Relaxed structures from a DFT study of these cases:
- an O vacancy with added H near the interface of amorphous SiO2 on amorphous InGaZnO4 (model 2)
- an O vacancy near the interface of amorphous SiO2 on amorphous InGaZnO4 (model 2)

They can include metastable forms and reference structures, such as a clean host or a free molecule. Learned potentials proposed many of the starting structures, and made any amorphous part.

A periodic cell (Ga20HIn20O149Si35Zn20, charge +3), relaxed in r2SCAN:
245
Lattice="11 0 0 0 11 0 0 0 26.7144" pbc="T T T"
O 4.774 3.279 0.011
In 10.976 9.089 0.082
Zn 9.06 1.228 0.211
O 3.551 8.992 0.195
O 6.979 1.524 0.332
Zn 10.899 3.574 0.548
O 7.26 4.014 0.513
O 6.689 6.869 0.707
Zn 5.862 0.081 0.799
O 6.825 9.461 0.861
Ga 2.58 10.466 1.094
O 9.727 10.643 1.059
Zn 2.627 7.495 1.227
O 9.698 7.949 1.354
Zn 2.472 2.469 1.664
O 3.902 6.088 1.657
O 4.262 0.065 1.755
O 9.628 2.507 1.771
O 1.414 9.194 1.825
O 1.237 3.997 2.039
O 9.123 5.439 2.045
H 4.565 3.484 2.087
O 1.71 0.832 2.179
In 8.438 9.335 2.313
Zn 10.668 0.779 2.36
In 8.055 3.623 2.441
Zn 10.686 6.725 2.384
In 5.679 6.591 2.502
O 3.952 3.222 2.796
O 1.487 6.854 2.926
In 2.818 5.238 3.229
O 7.385 7.596 3.411
Ga 4.572 10.236 3.408
O 6.724 4.958 3.552
Ga 1.612 8.622 3.641
In 0.055 3.683 3.726
O 3.52 8.746 3.668
O 6.361 10.214 3.748
O 8.888 10.837 3.677
Ga 8.465 6.041 3.805
O 0.177 1.709 4.14
Zn 1.894 0.826 4.266
O 9.129 4.089 4.336
O 4.446 6.289 4.35
O 10.024 6.798 4.404
O 3.779 0.509 4.495
Zn 4.712 2.214 4.527
O 0.887 10.06 4.646
Ga 7.486 0.15 5.021
O 1.543 4.67 4.971
Zn 10.205 0.27 5.058
Zn 6.716 8.472 5.059
Ga 5.683 5.135 5.307
Ga 3.663 7.706 5.429
O 4.362 3.808 5.499
O 1.746 7.816 5.524
O 5.997 1.243 5.819
O 8.703 1.336 5.866
O 4.974 8.992 5.968
O 7.997 9.565 6.042
O 6.569 6.689 6.088
O 2.342 1.892 6.192
Ga 2.632 3.735 6.199
In 0.124 6.461 6.165
In 9.055 3.366 6.393
O 6.972 4.184 6.361
Ga 1.021 9.525 6.483
In 4.332 10.989 6.525
O 10.925 0.105 6.954
O 9.456 5.383 7.012
O 3.931 6.652 6.98
Zn 6.32 2.568 7.333
Ga 7.656 5.787 7.315
O 2.612 9.948 7.276
Ga 0.955 1.572 7.404
O 10.941 3.117 7.38
O 10.732 8.394 7.35
Zn 5.505 7.718 7.531
Ga 8.868 8.882 7.529
Zn 8.996 0.721 7.764
O 2.695 4.185 7.96
O 0.995 6.165 8.15
O 8.14 2.435 8.188
O 8.063 7.431 8.304
Ga 2.929 6.061 8.386
O 4.491 0.608 8.515
Zn 0.215 4.453 8.818
O 8.52 10.171 8.785
Zn 3.396 2.569 8.852
O 1.745 1.467 9.047
O 5.413 3.058 8.954
O 7.201 5.209 9.05
O 5.373 8.764 9.05
Ga 0.61 7.864 9.216
In 3.49 9.745 9.188
O 2.537 7.742 9.502
O 4.207 5.811 9.765
Ga 8.689 6.185 9.799
Ga 8.625 2.77 9.93
Ga 5.646 4.638 9.912
O 9.991 1.478 9.966
O 0.54 9.618 9.993
O 9.52 4.424 10.185
O 10.241 7.164 10.179
Zn 9.816 10.493 10.225
In 5.283 1.343 10.426
In 6.904 8.867 10.426
Ga 0.711 1.948 10.474
O 1.041 3.8 10.735
O 3.726 2.683 10.814
O 7.367 2.13 11.125
Ga 3.728 7.067 11.146
O 3.472 10.632 11.052
O 7.848 7.069 11.187
O 6.051 10.628 11.309
Ga 2.728 3.914 11.643
O 8.639 9.691 11.58
O 5.909 4.72 11.726
In 1.563 10.105 11.749
Zn 10.572 4.637 11.95
O 5.328 7.887 11.864
O 0.847 1.088 12.065
O 3.003 5.671 12.22
O 2.727 8.265 12.243
In 9.625 7.91 12.285
In 7.51 0.339 12.568
Zn 6.92 3.379 12.689
O 10.822 6.303 12.774
In 6.684 6.362 12.811
In 4.361 9.654 12.792
Zn 1.487 7.049 13.184
O 0.308 9.045 13.272
O 2.528 3.403 13.388
O 6.118 1.87 13.498
O 8.084 4.726 13.511
O 10.334 3.466 13.598
O 9.001 0.739 13.812
O 8.161 7.536 13.839
O 2.431 10.479 13.782
In 0.914 2.073 13.893
O 5.668 10.501 14.143
In 3.424 5.027 14.291
O 5.241 6.189 14.39
Si 1.124 9.838 14.479
Si 9.168 4.099 14.582
Si 5.591 1.007 14.782
O 0.156 0.06 14.968
O 2.154 6.494 15.065
Si 9.508 10.987 15.125
O 4.114 1.474 15.25
O 8.925 9.504 15.269
O 8.297 3.018 15.413
Si 8.153 8.099 15.363
O 4.009 8.224 15.581
O 1.62 2.459 15.721
O 9.837 5.037 15.737
Si 5.273 7.208 15.696
O 1.419 8.898 15.74
O 6.581 8.114 15.777
O 6.59 1.164 16.052
Si 2.51 7.754 16.055
Si 3.133 2.37 16.163
O 3.859 3.938 16.156
O 9.18 0.78 16.478
Si 7.986 1.863 16.499
O 8.882 7.265 16.512
O 5.047 6.193 16.933
Si 9.387 5.847 17.082
Si 4.632 4.713 17.431
O 2.542 7.513 17.631
O 3.131 1.905 17.69
O 5.91 3.867 17.842
O 8.201 5.084 17.871
O 7.994 2.435 18.001
O 10.539 6.153 18.169
O 0.713 0.757 18.443
Si 7.393 3.84 18.503
O 3.623 4.795 18.658
Si 1.988 1.74 18.818
Si 2.562 7.9 19.209
O 1.373 3.165 19.267
O 9.827 9.763 19.3
O 2.973 9.434 19.488
Si 10.826 0.03 19.604
Si 10.834 6.532 19.728
O 1.113 7.509 19.783
O 2.858 1.059 20.008
O 3.639 7.014 20.006
O 7.365 3.878 20.111
Si 3.775 5.423 20.155
O 9.905 1.11 20.415
O 0.095 5.129 20.519
O 9.666 7.403 20.46
Si 9.263 8.963 20.639
Si 2.529 10.576 20.558
Si 1.232 3.978 20.658
O 0.932 10.475 20.667
O 5.224 5.194 20.759
O 2.626 4.721 21.039
O 7.671 9.025 21.013
Si 6.506 4.453 21.355
O 0.963 2.855 21.798
Si 9.386 0.556 21.853
O 9.794 9.938 21.894
O 7.764 0.516 21.987
O 3.155 10.454 22.022
O 7.366 5.513 22.195
O 5.962 3.251 22.295
Si 7.215 9.988 22.262
O 5.623 9.874 22.371
O 10.052 1.474 23.011
Si 4.369 10.617 23.042
Si 0.468 2.246 23.188
O 4.827 1.126 23.391
O 9.621 4.924 23.38
O 8.908 7.363 23.394
Si 8.283 5.855 23.468
Si 5.335 2.626 23.614
O 7.792 9.658 23.762
O 1.421 1.214 24.04
O 4.017 3.421 24.205
O 0.927 6.023 24.248
O 0.501 3.462 24.259
Si 8.887 8.642 24.379
O 3.885 9.961 24.446
Si 10.793 4.882 24.458
O 6.462 2.729 24.806
O 3.2 7.367 24.812
O 7.549 5.583 24.862
O 10.276 9.236 24.886
Si 2.022 6.402 25.371
O 5.585 8.322 25.44
Si 4 8.661 25.38
Si 1.264 1.265 25.652
Si 3.48 3.578 25.705
O 8.189 8.079 25.795
O 2.708 4.977 25.912
O 10.266 4.926 26.033
O 10.869 1.847 26.259
O 2.454 2.359 26.262
O 1.56 10.807 26.285
Si 6.371 2.937 26.396
Si 6.748 8.216 26.517
O 1.262 7.169 26.584
In 8.441 5.85 26.691

A periodic cell (Ga20HIn20O149Si35Zn20, charge +1), relaxed in r2SCAN:
245
Lattice="11 0 0 0 11 0 0 0 26.7144" pbc="T T T"
O 6.933 1.392 0.116
In 8.347 5.607 0.118
In 10.921 9.1 0.104
O 3.512 9.018 0.157
Zn 8.979 1.244 0.267
Zn 10.702 3.565 0.633
O 7.232 3.841 0.587
O 6.697 6.796 0.731
Zn 5.838 0.024 0.762
O 6.751 9.376 0.928
Ga 2.558 10.499 1.078
O 9.674 10.648 1.067
Zn 2.604 7.537 1.233
O 9.716 7.986 1.419
Zn 2.371 2.537 1.647
O 4.25 0.041 1.729
O 3.9 6.186 1.682
O 1.414 9.219 1.817
O 9.515 2.485 1.882
H 4.43 3.645 1.936
O 1.133 4.05 1.994
O 1.679 0.862 2.145
O 9.238 5.345 2.062
Zn 10.623 0.794 2.376
Zn 10.672 6.691 2.391
In 8.409 9.316 2.359
In 5.678 6.634 2.56
O 3.832 3.373 2.653
In 7.566 2.963 2.822
O 1.47 6.895 2.949
In 2.78 5.258 3.217
O 7.431 7.59 3.419
Ga 4.597 10.288 3.409
In 10.873 3.692 3.595
O 6.695 5.06 3.621
Ga 1.615 8.664 3.631
Ga 8.451 5.875 3.725
O 3.513 8.819 3.703
O 8.926 10.818 3.711
O 6.386 10.169 3.771
Zn 1.977 0.906 4.214
O 0.235 1.761 4.159
Zn 5.235 2.243 4.223
O 3.898 0.683 4.407
O 9.023 4.013 4.391
O 4.391 6.305 4.4
O 9.992 6.658 4.437
O 0.943 10.114 4.652
Ga 7.503 0.141 5.032
O 1.539 4.613 4.952
Zn 10.265 0.313 5.051
Zn 6.734 8.454 5.062
Ga 5.691 5.136 5.293
O 4.474 3.691 5.371
Ga 3.66 7.752 5.436
O 1.729 7.835 5.531
O 6.066 1.155 5.94
O 8.741 1.315 5.88
O 4.968 9.041 5.977
Ga 2.745 3.644 6.061
In 0.183 6.384 6.111
O 8.03 9.539 6.062
O 2.392 1.808 6.237
O 6.552 6.701 6.152
In 9.045 3.349 6.399
O 6.975 4.2 6.427
In 4.266 0.109 6.458
Ga 1.03 9.518 6.472
O 10.929 0.084 6.987
O 3.909 6.731 7.015
O 9.496 5.351 7.164
Zn 6.32 2.544 7.336
Ga 7.653 5.779 7.345
O 2.617 9.967 7.262
Ga 0.966 1.558 7.414
O 10.918 3.069 7.402
O 10.765 8.373 7.384
Zn 5.501 7.773 7.51
Ga 8.91 8.86 7.523
Zn 8.967 0.682 7.736
O 2.823 4.147 7.822
O 1.029 6.131 8.145
O 8.15 2.404 8.214
Ga 2.941 5.982 8.345
O 8.095 7.436 8.345
O 4.464 0.622 8.515
Zn 10.983 4.537 8.687
Zn 3.399 2.574 8.822
O 8.526 10.141 8.811
O 5.453 3.036 8.989
O 1.74 1.48 9.073
O 7.188 5.237 9.101
O 5.386 8.75 9.082
In 3.514 9.745 9.143
Ga 0.636 7.849 9.199
O 2.557 7.749 9.519
O 4.157 5.748 9.784
Ga 8.697 6.206 9.807
Ga 8.627 2.767 9.939
Ga 5.638 4.624 9.928
O 0.556 9.602 10.012
O 9.995 1.495 10.05
O 9.513 4.431 10.2
O 10.291 7.131 10.201
Zn 9.864 10.518 10.203
In 5.249 1.32 10.412
In 6.986 8.913 10.354
Ga 0.721 2.002 10.487
O 3.725 2.702 10.806
O 1.051 3.824 10.809
O 3.513 10.638 11.032
Ga 3.714 7.089 11.104
O 7.378 2.151 11.155
O 7.883 7.114 11.2
O 6.09 10.633 11.309
Ga 2.748 3.941 11.643
O 8.688 9.723 11.582
In 1.599 10.131 11.736
O 5.895 4.74 11.755
O 5.329 7.877 11.848
Zn 10.608 4.679 11.938
O 0.889 1.109 12.071
O 2.999 5.706 12.232
O 2.743 8.292 12.249
In 9.655 7.935 12.281
In 7.567 0.384 12.524
Zn 6.912 3.398 12.697
In 4.411 9.657 12.748
O 10.823 6.321 12.828
In 6.691 6.401 12.79
Zn 1.507 7.066 13.165
O 0.326 9.073 13.276
O 2.598 3.417 13.404
O 6.153 1.865 13.514
O 8.086 4.742 13.53
O 10.349 3.479 13.606
O 9.009 0.745 13.839
O 8.172 7.566 13.847
O 2.455 10.507 13.78
In 0.955 2.106 13.876
O 5.658 10.491 14.162
In 3.469 5.065 14.271
O 5.278 6.221 14.409
Si 1.151 9.864 14.471
Si 9.178 4.105 14.58
Si 5.612 0.997 14.782
O 0.18 0.077 14.984
O 2.186 6.512 15.068
Si 9.537 10.998 15.141
O 4.144 1.492 15.259
O 8.964 9.512 15.31
O 8.305 3.028 15.423
Si 8.178 8.114 15.371
O 4.04 8.243 15.617
O 1.641 2.477 15.718
O 9.85 5.031 15.749
Si 5.304 7.231 15.715
O 1.451 8.922 15.737
O 6.611 8.138 15.811
O 6.609 1.154 16.061
Si 2.532 7.773 16.053
Si 3.158 2.395 16.152
O 3.886 3.962 16.153
O 9.203 0.797 16.494
Si 7.998 1.869 16.502
O 8.902 7.264 16.517
O 5.085 6.208 16.951
Si 9.398 5.844 17.085
Si 4.646 4.731 17.433
O 2.543 7.522 17.631
O 3.15 1.933 17.683
O 5.912 3.877 17.873
O 8.207 5.09 17.88
O 7.994 2.443 18.007
O 10.551 6.144 18.176
O 0.736 0.761 18.425
Si 7.401 3.848 18.52
O 3.617 4.821 18.645
Si 2.005 1.75 18.806
Si 2.564 7.909 19.207
O 1.385 3.17 19.264
O 9.856 9.752 19.274
O 2.977 9.444 19.48
Si 10.839 0.033 19.581
Si 10.846 6.529 19.732
O 1.117 7.517 19.783
O 2.878 1.065 19.991
O 3.636 7.026 20.011
O 7.385 3.893 20.129
Si 3.784 5.435 20.147
O 9.901 1.114 20.366
O 0.118 5.131 20.524
O 9.677 7.404 20.455
Si 9.277 8.968 20.622
Si 2.541 10.589 20.553
Si 1.25 3.973 20.665
O 5.249 5.222 20.715
O 0.943 10.496 20.653
O 2.649 4.716 21.034
O 7.684 9.023 20.979
Si 6.492 4.451 21.366
Si 9.372 0.571 21.81
O 0.977 2.841 21.788
O 7.751 0.514 21.922
O 9.802 9.959 21.857
O 3.163 10.459 22.012
O 5.879 3.232 22.233
Si 7.221 9.984 22.234
O 7.315 5.484 22.264
O 5.628 9.863 22.312
O 10.012 1.512 22.954
Si 4.39 10.598 23.03
Si 0.44 2.252 23.182
O 4.852 1.102 23.38
O 9.586 4.938 23.399
O 8.834 7.369 23.408
Si 8.242 5.854 23.534
Si 5.299 2.627 23.591
O 7.799 9.681 23.728
O 1.346 1.199 24.042
O 3.948 3.38 24.155
O 0.473 3.472 24.231
O 0.897 6.015 24.267
Si 8.854 8.645 24.408
O 3.926 9.916 24.414
Si 10.756 4.881 24.485
O 6.439 2.808 24.743
O 3.172 7.357 24.794
O 7.53 5.589 24.934
O 10.267 9.218 24.873
Si 2.003 6.393 25.385
Si 3.996 8.63 25.379
O 5.568 8.247 25.476
Si 1.183 1.278 25.663
Si 3.44 3.548 25.674
O 8.168 8.135 25.817
O 2.716 4.97 25.891
O 10.22 4.897 26.036
O 2.386 2.364 26.229
O 10.787 1.86 26.258
O 1.504 10.819 26.279
Si 6.349 2.88 26.36
O 1.251 7.162 26.593
Si 6.742 8.151 26.555
O 4.741 3.218 26.655

A periodic cell (Ga20HIn20O149Si35Zn20, charge +2, net moment 1 μB), relaxed in r2SCAN:
245
Lattice="11 0 0 0 11 0 0 0 26.7144" pbc="T T T"
In 8.408 5.739 0.061
In 10.954 9.055 0.095
Zn 9.053 1.217 0.229
O 6.993 1.444 0.187
O 3.536 8.979 0.183
O 7.284 3.921 0.517
Zn 10.848 3.556 0.569
O 6.684 6.829 0.724
Zn 5.875 0.066 0.791
O 6.796 9.416 0.898
Ga 2.575 10.462 1.078
O 9.717 10.618 1.064
Zn 2.611 7.49 1.235
O 9.692 7.91 1.373
O 4.264 0.05 1.728
Zn 2.459 2.479 1.663
O 3.897 6.113 1.681
O 9.659 2.507 1.822
O 1.407 9.189 1.812
H 4.554 3.527 2.033
O 1.233 4.01 2.021
O 9.108 5.327 2.091
O 1.705 0.83 2.157
In 8.434 9.308 2.333
Zn 10.662 0.771 2.363
Zn 10.647 6.67 2.417
In 5.67 6.624 2.539
In 7.866 3.358 2.59
O 3.946 3.258 2.744
O 1.459 6.857 2.938
In 2.798 5.237 3.238
O 7.398 7.615 3.419
Ga 4.571 10.264 3.402
In 10.973 3.669 3.643
O 6.699 5.047 3.63
Ga 1.596 8.628 3.631
O 3.499 8.787 3.68
O 8.902 10.82 3.686
Ga 8.436 5.972 3.793
O 6.357 10.215 3.756
Zn 1.919 0.843 4.241
O 0.208 1.719 4.158
O 3.813 0.596 4.443
Zn 4.902 2.257 4.387
O 9.108 4.076 4.394
O 4.402 6.318 4.379
O 9.983 6.767 4.426
O 0.896 10.074 4.641
Ga 7.484 0.173 5.002
O 1.522 4.628 4.958
Zn 10.217 0.289 5.055
Zn 6.711 8.491 5.061
Ga 5.668 5.165 5.32
Ga 3.646 7.743 5.437
O 4.386 3.785 5.454
O 1.722 7.821 5.529
O 6.006 1.248 5.836
O 8.708 1.34 5.866
O 4.951 9.039 5.971
Ga 2.657 3.693 6.149
In 0.124 6.43 6.149
O 6.552 6.723 6.13
O 7.993 9.582 6.058
O 2.371 1.845 6.241
In 9.052 3.373 6.408
O 6.962 4.216 6.4
In 4.274 0.072 6.485
Ga 1.009 9.519 6.473
O 10.912 0.095 6.967
O 3.917 6.697 6.996
O 9.465 5.382 7.104
Zn 6.309 2.579 7.325
Ga 7.645 5.8 7.336
O 2.598 9.963 7.266
Ga 0.949 1.558 7.419
O 10.929 3.095 7.408
O 10.73 8.387 7.365
Zn 5.493 7.766 7.518
Ga 8.871 8.883 7.525
Zn 8.953 0.703 7.736
O 2.729 4.177 7.908
O 8.133 2.425 8.198
O 1.002 6.159 8.151
O 8.068 7.448 8.336
Ga 2.927 6.038 8.369
O 4.477 0.619 8.507
Zn 3.386 2.578 8.839
Zn 0.141 4.482 8.788
O 8.51 10.167 8.8
O 5.42 3.055 8.966
O 1.737 1.465 9.068
O 7.192 5.227 9.08
O 5.367 8.761 9.072
Ga 0.614 7.863 9.207
In 3.492 9.754 9.16
O 2.542 7.751 9.508
O 4.178 5.787 9.774
Ga 8.695 6.196 9.802
Ga 8.62 2.774 9.931
Ga 5.638 4.637 9.92
O 9.986 1.492 10.014
O 0.541 9.616 10.001
O 9.512 4.43 10.197
O 10.264 7.15 10.195
Zn 9.831 10.511 10.211
In 5.263 1.337 10.413
In 6.939 8.888 10.39
Ga 0.709 1.976 10.483
O 3.719 2.696 10.81
O 1.04 3.822 10.751
O 3.487 10.643 11.036
O 7.362 2.143 11.134
Ga 3.722 7.086 11.122
O 7.865 7.091 11.195
O 6.065 10.635 11.306
Ga 2.732 3.937 11.636
O 8.658 9.709 11.579
O 5.894 4.734 11.741
In 1.577 10.123 11.739
Zn 10.581 4.661 11.945
O 5.33 7.888 11.855
O 0.866 1.104 12.071
O 2.998 5.696 12.222
O 2.734 8.285 12.241
In 9.638 7.925 12.282
In 7.535 0.366 12.541
Zn 6.911 3.392 12.689
O 10.822 6.314 12.802
In 6.686 6.384 12.8
In 4.385 9.664 12.763
Zn 1.498 7.061 13.169
O 0.317 9.063 13.271
O 2.55 3.419 13.388
O 6.135 1.87 13.505
O 8.082 4.735 13.516
O 10.338 3.475 13.599
O 9.005 0.743 13.82
O 8.167 7.55 13.844
O 2.443 10.496 13.778
In 0.931 2.093 13.887
O 5.662 10.498 14.15
In 3.444 5.048 14.278
O 5.257 6.207 14.398
Si 1.138 9.854 14.472
Si 9.17 4.105 14.578
Si 5.601 1.004 14.78
O 0.168 0.072 14.973
O 2.169 6.507 15.062
Si 9.522 10.995 15.128
O 4.128 1.487 15.252
O 8.945 9.51 15.286
O 8.298 3.025 15.415
Si 8.166 8.108 15.366
O 4.025 8.236 15.599
O 1.632 2.473 15.72
O 9.841 5.037 15.739
Si 5.289 7.222 15.704
O 1.435 8.914 15.736
O 6.596 8.128 15.792
O 6.599 1.16 16.055
Si 2.521 7.766 16.051
Si 3.146 2.385 16.158
O 3.873 3.953 16.153
O 9.191 0.791 16.482
Si 7.991 1.867 16.498
O 8.893 7.269 16.516
O 5.069 6.202 16.941
Si 9.391 5.848 17.081
Si 4.64 4.725 17.43
O 2.543 7.516 17.627
O 3.142 1.919 17.686
O 5.91 3.872 17.858
O 8.201 5.089 17.869
O 7.994 2.441 18.001
O 10.544 6.145 18.172
O 0.728 0.759 18.438
Si 7.397 3.846 18.508
O 3.62 4.812 18.65
Si 2.001 1.745 18.815
Si 2.563 7.905 19.204
O 1.385 3.167 19.269
O 9.847 9.756 19.291
O 2.975 9.44 19.477
Si 10.837 0.03 19.598
Si 10.842 6.529 19.729
O 1.114 7.517 19.777
O 2.874 1.06 20.001
O 3.636 7.023 20.008
O 7.382 3.888 20.116
Si 3.784 5.432 20.15
O 9.907 1.109 20.397
O 0.116 5.131 20.522
O 9.673 7.4 20.458
Si 9.275 8.963 20.634
Si 2.541 10.58 20.555
Si 1.249 3.977 20.664
O 5.247 5.218 20.727
O 0.943 10.486 20.664
O 2.648 4.717 21.038
O 7.683 9.023 21.001
Si 6.499 4.447 21.355
Si 9.387 0.558 21.839
O 0.976 2.851 21.796
O 9.806 9.943 21.879
O 7.766 0.51 21.967
O 3.169 10.445 22.014
O 5.904 3.229 22.239
O 7.341 5.479 22.242
Si 7.226 9.98 22.257
O 5.633 9.858 22.352
O 10.047 1.483 22.989
Si 4.383 10.596 23.04
Si 0.467 2.245 23.188
O 4.843 1.103 23.386
O 9.612 4.924 23.397
O 8.871 7.357 23.4
Si 8.267 5.844 23.508
Si 5.32 2.618 23.588
O 7.805 9.663 23.753
O 1.409 1.204 24.033
O 3.99 3.391 24.175
O 0.494 3.458 24.252
O 0.928 6.006 24.251
Si 8.873 8.629 24.4
O 3.903 9.93 24.433
Si 10.786 4.876 24.475
O 6.466 2.77 24.746
O 3.201 7.349 24.8
O 7.551 5.581 24.909
O 10.278 9.205 24.885
Si 2.029 6.383 25.372
Si 4.004 8.636 25.382
O 5.585 8.286 25.457
Si 1.249 1.254 25.65
Si 3.481 3.55 25.689
O 8.182 8.091 25.811
O 2.729 4.96 25.901
O 10.263 4.914 26.043
O 10.849 1.833 26.244
O 2.442 2.348 26.248
O 1.553 10.795 26.27
Si 6.391 2.901 26.352
Si 6.747 8.18 26.54
O 1.267 7.149 26.581
O 4.787 3.235 26.68

A periodic cell (Ga20HIn20O149Si35Zn20, charge +3), relaxed in HSE06:
245
Lattice="11 0 0 0 11 0 0 0 26.7144" pbc="T T T"
In 10.962 9.125 0.103
Zn 9.012 1.208 0.186
O 3.539 9.006 0.191
O 6.931 1.471 0.297
O 7.217 3.961 0.517
Zn 10.871 3.542 0.575
O 6.657 6.817 0.727
Zn 5.863 0.02 0.834
H 4.094 5.601 0.779
O 6.859 9.411 0.912
Ga 2.571 10.511 1.111
O 9.723 10.653 1.061
Zn 2.579 7.588 1.238
O 9.789 7.992 1.431
O 3.983 6.117 1.59
O 9.544 2.472 1.72
O 4.261 0.036 1.786
Zn 2.568 2.533 1.764
O 1.427 9.218 1.853
O 9.101 5.444 1.994
O 1.71 0.884 2.143
O 1.15 4.03 2.052
Zn 10.675 0.842 2.317
Zn 10.777 6.659 2.323
In 8.5 9.335 2.349
In 8.057 3.627 2.447
In 5.806 6.572 2.587
O 1.617 6.828 2.883
O 3.742 3.304 3.046
In 2.841 5.162 3.287
O 7.47 7.587 3.462
Ga 4.564 10.245 3.455
O 6.78 4.96 3.588
Ga 1.63 8.615 3.664
O 3.542 8.726 3.658
O 8.854 10.85 3.691
In 0.114 3.704 3.812
Ga 8.565 6.022 3.795
O 6.343 10.189 3.793
O 0.173 1.719 4.117
Zn 1.884 0.828 4.234
O 9.163 4.087 4.308
O 4.475 6.281 4.285
O 10.157 6.734 4.335
O 3.748 0.491 4.54
Zn 4.561 2.295 4.518
O 0.888 10.059 4.644
Ga 7.459 0.173 5.035
Zn 10.19 0.292 5.046
O 1.526 4.729 5.074
Zn 6.733 8.489 5.093
Ga 5.707 5.134 5.335
Ga 3.674 7.71 5.416
O 1.764 7.828 5.503
O 4.419 3.841 5.698
O 5.966 1.255 5.817
O 8.689 1.368 5.856
O 4.96 8.994 5.983
O 6.533 6.699 6.116
O 8.013 9.588 6.055
O 2.335 1.96 6.213
In 0.161 6.468 6.166
Ga 2.65 3.789 6.272
In 9.052 3.386 6.398
O 7.024 4.209 6.361
In 4.344 0.002 6.543
Ga 1.029 9.563 6.486
O 10.937 0.137 6.931
O 9.457 5.419 6.912
O 3.896 6.651 6.962
Zn 6.297 2.612 7.304
Ga 7.683 5.819 7.306
O 10.753 8.42 7.342
O 2.62 9.966 7.293
Ga 0.951 1.601 7.404
O 10.908 3.123 7.408
Zn 5.467 7.716 7.545
Ga 8.887 8.9 7.537
Zn 8.974 0.745 7.744
O 2.627 4.219 8.045
O 8.126 2.451 8.195
O 0.979 6.199 8.162
O 8.109 7.433 8.292
Ga 2.916 6.108 8.409
O 4.492 0.612 8.536
Zn 0.31 4.438 8.834
O 8.539 10.199 8.765
Zn 3.379 2.583 8.892
O 5.397 3.094 8.948
O 7.205 5.241 9.037
O 1.721 1.492 9.056
O 5.372 8.766 9.065
Ga 0.592 7.883 9.226
In 3.499 9.754 9.199
O 2.522 7.759 9.512
O 4.226 5.86 9.762
Ga 8.688 6.199 9.809
Ga 8.63 2.785 9.927
Ga 5.655 4.674 9.9
O 9.975 1.487 10.013
O 0.509 9.621 10.024
O 9.512 4.437 10.195
O 10.227 7.186 10.197
Zn 9.781 10.496 10.235
In 5.336 1.383 10.389
Ga 0.697 1.931 10.5
In 6.848 8.859 10.485
O 3.75 2.666 10.843
O 1.042 3.779 10.768
O 7.361 2.139 11.121
O 3.433 10.579 11.069
Ga 3.718 7.059 11.176
O 7.825 7.069 11.197
O 6.029 10.659 11.299
O 8.595 9.68 11.585
Ga 2.732 3.881 11.669
O 5.928 4.734 11.714
In 1.538 10.082 11.765
O 5.311 7.895 11.895
Zn 10.553 4.631 11.961
O 0.856 1.078 12.09
O 3.02 5.639 12.226
In 9.599 7.909 12.289
O 2.706 8.236 12.268
In 7.48 0.336 12.573
Zn 6.9 3.376 12.689
O 10.794 6.305 12.77
In 6.676 6.353 12.828
In 4.319 9.655 12.801
Zn 1.454 7.04 13.206
O 0.289 9.033 13.283
O 2.514 3.402 13.416
O 6.127 1.86 13.518
O 10.313 3.444 13.61
O 8.059 4.7 13.557
O 8.96 0.667 13.838
O 8.144 7.522 13.849
O 2.41 10.452 13.795
In 0.901 2.071 13.904
O 5.633 10.496 14.132
In 3.41 5.023 14.304
O 5.227 6.174 14.401
Si 1.104 9.821 14.491
Si 9.152 4.063 14.604
Si 5.58 0.993 14.786
O 0.134 0.036 14.98
O 2.145 6.481 15.072
Si 9.491 10.938 15.146
O 4.112 1.475 15.254
O 8.941 9.446 15.311
O 8.304 2.97 15.436
Si 8.14 8.061 15.38
O 4 8.202 15.601
O 1.613 2.423 15.728
Si 5.261 7.187 15.708
O 1.409 8.877 15.747
O 9.832 4.993 15.757
O 6.567 8.093 15.786
O 6.576 1.125 16.057
Si 2.499 7.738 16.063
Si 3.123 2.354 16.169
O 3.833 3.927 16.169
O 9.155 0.726 16.498
Si 7.971 1.814 16.511
O 8.842 7.202 16.523
O 5.037 6.169 16.939
Si 9.376 5.801 17.097
Si 4.627 4.69 17.434
O 2.526 7.486 17.634
O 3.124 1.88 17.692
O 5.91 3.841 17.814
O 8.211 5.026 17.897
O 7.966 2.381 18.013
O 10.526 6.131 18.177
O 0.713 0.734 18.459
Si 7.377 3.792 18.502
O 3.643 4.767 18.679
Si 1.991 1.712 18.826
Si 2.553 7.872 19.209
O 1.384 3.135 19.281
O 9.834 9.736 19.309
O 2.962 9.405 19.481
Si 10.828 0.003 19.615
Si 10.831 6.504 19.731
O 1.11 7.478 19.785
O 2.865 1.024 20.005
O 3.631 6.994 20.007
O 7.322 3.831 20.105
Si 3.775 5.407 20.169
O 9.9 1.078 20.419
O 0.098 5.102 20.516
O 9.673 7.381 20.47
Si 9.271 8.939 20.644
Si 2.531 10.545 20.553
Si 1.236 3.956 20.664
O 0.936 10.455 20.676
O 5.217 5.196 20.792
O 2.624 4.705 21.045
O 7.681 8.996 21.021
Si 6.495 4.428 21.355
O 0.963 2.839 21.807
Si 9.387 0.527 21.857
O 9.797 9.912 21.898
O 7.771 0.478 22.009
O 3.17 10.408 22.009
O 7.391 5.474 22.17
O 5.95 3.235 22.299
Si 7.23 9.95 22.275
O 5.639 9.84 22.374
O 10.05 1.454 23.005
Si 4.381 10.586 23.027
Si 0.464 2.223 23.191
O 4.824 1.098 23.363
O 9.631 4.907 23.388
O 8.9 7.325 23.413
Si 8.282 5.818 23.455
Si 5.315 2.598 23.604
O 7.792 9.61 23.78
O 1.404 1.19 24.047
O 3.979 3.377 24.175
O 0.496 3.435 24.262
O 0.958 5.967 24.268
Si 8.876 8.591 24.406
O 3.906 9.938 24.435
Si 10.795 4.853 24.47
O 6.425 2.704 24.804
O 7.515 5.536 24.827
O 3.216 7.358 24.827
O 10.258 9.186 24.916
Si 2.041 6.388 25.378
Si 4.007 8.659 25.389
O 5.588 8.314 25.496
Si 1.241 1.264 25.659
Si 3.461 3.53 25.679
O 8.185 8.009 25.825
O 2.803 4.994 25.945
O 10.249 4.901 26.029
O 10.84 1.829 26.249
O 2.413 2.367 26.252
O 1.548 10.805 26.292
Si 6.325 2.887 26.398
O 1.277 7.138 26.589
Si 6.757 8.182 26.561
O 4.74 3.26 26.696
In 8.383 5.744 26.651
